Relaxed structures: R-3m MgB9N(0001) on I-4 InPS4(100)

2 cells of MgB9N(0001) on 1 of InPS4(100), with [1-210] along [010]; the film is strained by +2.9% and −4.5% in the plane and +0.7% along its normal. The learned potential PET-MAD placed the film on the substrate, for up to three pairs of terminations. DFT then relaxed up to 6 Å on each side of the interface, with the rest of the substrate held and the rest of the film rigid, and the same atoms of each slab alone.

The interface (108 B, 7 In, 12 Mg, 12 N, 7 P and 28 S atoms), relaxed in r2SCAN+rVV10:
174
Lattice="5.6373 0 0 0 9.0581 0 0 0 53.76" pbc="T T F"
S 3.793 7.943 7.148
S 1.341 5.667 7.302
P 2.586 6.724 8.305
In 5.181 8.206 9.15
S 4.073 5.721 9.461
S 1.815 7.907 9.86
S 1.068 3.353 9.963
S 4.233 1.204 10.222
P 5.627 2.244 11.303
In 2.818 4.534 11.306
S 1.331 1.145 12.378
S 4.546 3.345 12.659
S 3.909 7.874 12.78
S 1.47 5.713 13.038
In 0 0 14.129
P 2.819 6.794 14.129
S 4.167 5.713 15.219
S 1.728 7.874 15.477
S 1.091 3.345 15.599
S 4.289 1.184 15.856
P 0 2.265 16.947
In 2.819 4.529 16.947
S 1.349 1.184 18.038
S 4.546 3.345 18.296
S 3.909 7.874 18.417
S 1.47 5.713 18.675
In 0 0 19.766
P 2.819 6.794 19.766
S 4.167 5.713 20.857
S 1.724 7.873 21.122
S 1.054 3.355 21.229
S 4.301 1.192 21.5
In 2.848 4.43 22.534
P 0.058 2.214 22.617
S 1.353 1.152 23.725
S 4.227 7.659 23.772
S 4.551 3.299 23.964
S 1.568 5.615 24.362
P 3.065 6.781 25.069
In 5.387 0.301 25.689
S 2.111 8.098 26.484
S 4.114 5.545 26.64
B 5.621 1.067 27.934
B 2.706 5.509 27.909
Mg 2.981 1.086 27.953
B 0.913 2.425 28.048
Mg 0.501 4.69 28.005
B 1.911 6.934 27.959
B 4.937 2.549 28.133
B 3.776 6.746 28.201
B 1.996 2.995 29.25
B 0.954 7.494 29.244
B 0.037 9.002 29.19
B 3.792 3.05 29.256
B 2.881 4.535 29.293
B 4.797 7.486 29.258
N 2.878 0.428 29.941
N 0.073 4.946 30.022
B 1.538 8.834 30.245
B 2.889 1.869 30.31
B 1.406 4.309 30.344
B 4.37 4.326 30.323
B 0.072 6.389 30.315
B 4.207 8.827 30.27
B 0.054 0.599 30.89
B 1.407 2.684 30.946
B 4.368 2.698 30.941
B 1.541 7.229 30.931
B 2.883 5.14 30.963
B 4.212 7.227 30.953
N 0.066 2.044 31.263
N 2.877 6.586 31.292
B 2.89 2.491 31.964
B 1.998 3.994 31.992
B 3.776 4.001 31.986
B 0.06 7.035 31.964
B 0.954 8.543 31.953
B 4.808 8.541 31.965
B 2.882 1.423 33.235
B 0.954 4.487 33.236
B 4.811 4.484 33.234
B 0.064 5.952 33.235
B 1.992 9.013 33.234
B 3.773 9.016 33.236
Mg 0.058 1.972 33.357
Mg 2.876 6.501 33.357
Mg 2.88 3.459 34.561
Mg 0.061 7.988 34.561
B 1.992 0.947 34.679
B 3.768 0.943 34.684
B 0.057 4.007 34.685
B 0.95 5.472 34.684
B 4.81 5.476 34.679
B 2.876 8.536 34.685
B 0.958 1.446 35.947
B 4.801 1.446 35.948
B 1.983 5.975 35.948
B 3.777 5.976 35.947
B 0.061 2.951 35.964
B 2.88 7.48 35.964
N 2.881 3.41 36.641
N 0.062 7.939 36.641
B 0.063 0.327 36.992
B 1.544 2.765 36.98
B 4.217 2.765 36.982
B 2.881 4.856 36.992
B 1.399 7.294 36.982
B 4.362 7.294 36.98
B 1.545 1.153 37.634
B 4.217 1.154 37.635
B 0.061 3.592 37.624
B 1.398 5.683 37.635
B 4.363 5.682 37.634
B 2.879 8.121 37.624
N 2.881 0.509 37.974
N 0.063 5.038 37.974
B 0.063 0.968 38.651
B 0.96 2.472 38.667
B 4.804 2.474 38.668
B 2.882 5.497 38.651
B 1.985 7.003 38.668
B 3.778 7.001 38.667
B 1.992 2.974 39.932
B 3.773 2.977 39.934
B 2.882 4.442 39.933
B 0.954 7.506 39.934
B 4.811 7.503 39.932
B 0.064 8.971 39.933
Mg 2.876 0.463 40.055
Mg 0.058 4.992 40.055
Mg 0.061 1.949 41.259
Mg 2.88 6.478 41.259
B 2.876 2.497 41.383
B 1.992 3.967 41.377
B 3.768 3.962 41.381
B 0.057 7.026 41.383
B 0.95 8.491 41.381
B 4.81 8.496 41.377
B 0.956 4.448 42.641
B 4.808 4.451 42.631
B 1.99 8.98 42.631
B 3.775 8.977 42.641
B 2.882 1.426 42.657
B 0.063 5.955 42.657
N 0.056 1.873 43.344
N 2.875 6.402 43.344
B 1.396 1.232 43.687
B 4.358 1.223 43.698
B 0.059 3.322 43.69
B 1.54 5.752 43.698
B 4.215 5.761 43.687
B 2.878 7.851 43.69
B 2.877 2.041 44.319
B 1.538 4.143 44.325
B 4.213 4.149 44.289
B 0.058 6.57 44.319
B 1.395 8.678 44.289
B 4.356 8.672 44.325
N 2.879 3.494 44.59
N 0.06 8.023 44.59
B 1.99 0.923 45.403
B 3.755 0.908 45.401
B 0.054 3.955 45.384
B 0.937 5.437 45.401
B 4.809 5.452 45.403
B 2.873 8.484 45.384
B 0.848 1.434 46.532
B 0.026 2.781 46.541
B 3.666 5.963 46.532
B 2.845 7.31 46.541
B 4.87 1.392 46.577
Mg 3.289 3.537 46.625
B 2.051 5.921 46.577
Mg 0.47 8.066 46.625

The strained slab of R-3m MgB9N(0001) alone (108 B, 12 Mg and 12 N atoms), relaxed in r2SCAN+rVV10:
132
Lattice="5.6373 0 0 0 9.0581 0 0 0 32" pbc="T T F"
B 0.92 2.66 6.533
Mg 0.12 5.37 6.611
Mg 2.613 0.105 6.707
B 2.908 5.596 6.711
B 2.056 6.948 6.725
B 3.711 6.991 6.725
B 5.069 2.749 6.94
B 0.419 1.288 7.022
B 3.764 2.942 7.936
B 2.864 4.448 7.894
B 0.971 7.523 7.92
B 4.827 7.557 7.89
B 0.113 0.004 7.994
B 1.963 2.936 7.958
N 2.898 0.392 8.724
N 0.061 4.935 8.667
B 2.894 1.835 9
B 1.393 4.281 8.981
B 4.366 4.278 8.97
B 0.07 6.388 8.981
B 1.565 8.81 9.045
B 4.241 8.83 9.009
B 1.405 2.672 9.643
B 4.365 2.666 9.645
B 2.88 5.104 9.595
B 1.55 7.19 9.626
B 4.235 7.203 9.604
B 0.074 0.58 9.677
N 2.895 6.55 9.944
N 0.069 2.029 9.995
B 0.07 6.993 10.648
B 2.886 2.477 10.659
B 1.996 3.983 10.663
B 3.777 3.981 10.66
B 0.96 8.495 10.69
B 4.82 8.498 10.682
B 2.889 1.395 11.929
B 0.961 4.459 11.93
B 4.817 4.456 11.928
B 0.07 5.924 11.929
B 1.999 8.985 11.928
B 3.779 8.988 11.93
Mg 0.064 1.945 12.051
Mg 2.883 6.473 12.051
Mg 2.886 3.431 13.255
Mg 0.068 7.96 13.255
B 1.998 0.919 13.372
B 3.775 0.915 13.377
B 0.064 3.979 13.379
B 0.956 5.444 13.377
B 4.817 5.449 13.372
B 2.882 8.508 13.379
B 0.965 1.419 14.64
B 4.808 1.418 14.642
B 1.989 5.947 14.642
B 3.783 5.948 14.64
B 0.068 2.923 14.658
B 2.886 7.452 14.658
N 2.887 3.382 15.335
N 0.069 7.911 15.335
B 0.069 0.299 15.685
B 1.55 2.737 15.674
B 4.224 2.737 15.676
B 2.888 4.828 15.685
B 1.405 7.266 15.676
B 4.369 7.266 15.674
B 1.551 1.125 16.327
B 4.224 1.126 16.329
B 0.067 3.564 16.317
B 1.405 5.655 16.329
B 4.37 5.655 16.327
B 2.886 8.093 16.317
N 2.888 0.481 16.668
N 0.07 5.01 16.668
B 0.07 0.94 17.345
B 2.889 5.469 17.345
B 0.966 2.444 17.36
B 4.81 2.446 17.362
B 1.992 6.975 17.362
B 3.785 6.973 17.36
B 1.999 2.947 18.626
B 3.779 2.949 18.628
B 2.889 4.414 18.626
B 0.961 7.478 18.628
B 4.817 7.476 18.626
B 0.07 8.943 18.626
Mg 2.883 0.435 18.748
Mg 0.064 4.964 18.748
Mg 0.068 1.921 19.953
Mg 2.886 6.45 19.953
B 2.882 2.469 20.076
B 1.998 3.939 20.07
B 3.775 3.934 20.075
B 0.064 6.998 20.076
B 0.956 8.463 20.075
B 4.817 8.468 20.07
B 0.962 4.421 21.334
B 4.815 4.423 21.324
B 3.781 8.95 21.334
B 1.996 8.952 21.324
B 2.888 1.398 21.351
B 0.07 5.927 21.351
N 0.063 1.845 22.038
N 2.881 6.374 22.038
B 1.403 1.204 22.381
B 4.365 1.196 22.392
B 0.066 3.294 22.384
B 1.546 5.725 22.392
B 4.222 5.734 22.381
B 2.885 7.823 22.384
B 2.883 2.013 23.012
B 1.544 4.115 23.018
B 4.22 4.121 22.982
B 0.065 6.543 23.012
B 1.401 8.65 22.982
B 4.363 8.644 23.018
N 2.885 3.466 23.284
N 0.067 7.995 23.284
B 1.997 0.895 24.097
B 3.762 0.88 24.095
B 0.061 3.927 24.077
B 0.943 5.41 24.095
B 4.816 5.424 24.097
B 2.88 8.456 24.077
B 0.854 1.406 25.226
B 0.033 2.753 25.235
B 3.673 5.935 25.226
B 2.851 7.282 25.235
B 4.876 1.364 25.271
Mg 3.295 3.51 25.318
B 2.058 5.893 25.271
Mg 0.476 8.039 25.318
